Relaxed structures: Sc3As2

In Sc3As2, every Sc atom was replaced by Y or In. Each began in the structure of Sc3As2, and the atoms and the lattice relaxed within its symmetry.

Sc3As2 (R-3m), relaxed in vdW-DF3-opt2 (Quantum ESPRESSO):
{"group": "R-3m", "cell": {"a": 3.792, "c": 26.946}, "sites": [["As", "6c", 0, 0, 0.3927], ["Sc", "3a", 0, 0, 0], ["Sc", "6c", 0, 0, 0.2187]]}

Sc3As2 (R-3m), relaxed in optB88-vdW (VASP):
{"group": "R-3m", "cell": {"a": 3.815, "c": 27.029}, "sites": [["As", "6c", 0, 0, 0.3929], ["Sc", "3a", 0, 0, 0], ["Sc", "6c", 0, 0, 0.2185]]}

Sc3As2 (R-3m), relaxed in r2SCAN+D3(BJ)+SOC (our DFT code):
{"group": "R-3m", "cell": {"a": 3.786, "c": 27.027}, "sites": [["As", "6c", 0, 0, 0.3925], ["Sc", "3a", 0, 0, 0], ["Sc", "6c", 0, 0, 0.2192]]}

Sc3As2 (R-3m), relaxed in HSE12s (our DFT code):
{"group": "R-3m", "cell": {"a": 3.809, "c": 27.235}, "sites": [["As", "6c", 0, 0, 0.3923], ["Sc", "3a", 0, 0, 0], ["Sc", "6c", 0, 0, 0.2194]]}

Y3As2 (R-3m), relaxed in r2SCAN+D3(BJ)+SOC (our DFT code):
{"group": "R-3m", "cell": {"a": 4.037, "c": 29.27}, "sites": [["As", "6c", 0, 0, 0.3914], ["Y", "3a", 0, 0, 0], ["Y", "6c", 0, 0, 0.221]]}

Y3As2 (R-3m), relaxed in HSE12s (our DFT code):
{"group": "R-3m", "cell": {"a": 4.058, "c": 29.454}, "sites": [["As", "6c", 0, 0, 0.3911], ["Y", "3a", 0, 0, 0], ["Y", "6c", 0, 0, 0.2219]]}

In3As2 (R-3m), relaxed in PBEsol (our DFT code):
{"group": "R-3m", "cell": {"a": 4.042, "c": 25.196}, "sites": [["As", "6c", 0, 0, 0.3983], ["In", "3a", 0, 0, 0], ["In", "6c", 0, 0, 0.2088]]}

In3As2 (R-3m), relaxed in vdW-DF3-opt2 (Quantum ESPRESSO):
{"group": "R-3m", "cell": {"a": 4.094, "c": 25.471}, "sites": [["As", "6c", 0, 0, 0.3983], ["In", "3a", 0, 0, 0], ["In", "6c", 0, 0, 0.2089]]}

In3As2 (R-3m), relaxed in optB88-vdW (VASP):
{"group": "R-3m", "cell": {"a": 4.129, "c": 25.697}, "sites": [["As", "6c", 0, 0, 0.3982], ["In", "3a", 0, 0, 0], ["In", "6c", 0, 0, 0.2092]]}

In3As2 (R-3m), relaxed in r2SCAN+D3(BJ)+SOC (our DFT code):
{"group": "R-3m", "cell": {"a": 4.027, "c": 25.417}, "sites": [["As", "6c", 0, 0, 0.398], ["In", "3a", 0, 0, 0], ["In", "6c", 0, 0, 0.2091]]}

In3As2 (R-3m), relaxed in HSE06 (our DFT code):
{"group": "R-3m", "cell": {"a": 4.038, "c": 25.838}, "sites": [["As", "6c", 0, 0, 0.3976], ["In", "3a", 0, 0, 0], ["In", "6c", 0, 0, 0.2104]]}

In3As2 (R-3m), relaxed in HSE12s (our DFT code):
{"group": "R-3m", "cell": {"a": 4.035, "c": 25.824}, "sites": [["As", "6c", 0, 0, 0.3977], ["In", "3a", 0, 0, 0], ["In", "6c", 0, 0, 0.2105]]}

In3As2 (R-3m), held on the lattice of Sc3As2, relaxed in r2SCAN (our DFT code):
{"group": "R-3m", "cell": {"a": 3.813, "c": 27.194}, "sites": [["As", "6c", 0, 0, 0.3973], ["In", "3a", 0, 0, 0], ["In", "6c", 0, 0, 0.2087]]}

In3As2 (R-3m), held on the lattice of Sc3As2, relaxed in PBEsol (our DFT code):
{"group": "R-3m", "cell": {"a": 3.768, "c": 26.861}, "sites": [["As", "6c", 0, 0, 0.3977], ["In", "3a", 0, 0, 0], ["In", "6c", 0, 0, 0.2073]]}

In3As2 (R-3m), held on the lattice of Sc3As2, relaxed in r2SCAN+D3(BJ)+SOC (our DFT code):
{"group": "R-3m", "cell": {"a": 3.786, "c": 27.025}, "sites": [["As", "6c", 0, 0, 0.3974], ["In", "3a", 0, 0, 0], ["In", "6c", 0, 0, 0.2082]]}

In3As2 (R-3m), held on the lattice of Sc3As2, relaxed in HSE06 (our DFT code):
{"group": "R-3m", "cell": {"a": 3.806, "c": 27.207}, "sites": [["As", "6c", 0, 0, 0.3972], ["In", "3a", 0, 0, 0], ["In", "6c", 0, 0, 0.209]]}

In3As2 (R-3m), held on the lattice of Sc3As2, relaxed in HSE12s (our DFT code):
{"group": "R-3m", "cell": {"a": 3.809, "c": 27.235}, "sites": [["As", "6c", 0, 0, 0.3972], ["In", "3a", 0, 0, 0], ["In", "6c", 0, 0, 0.2092]]}
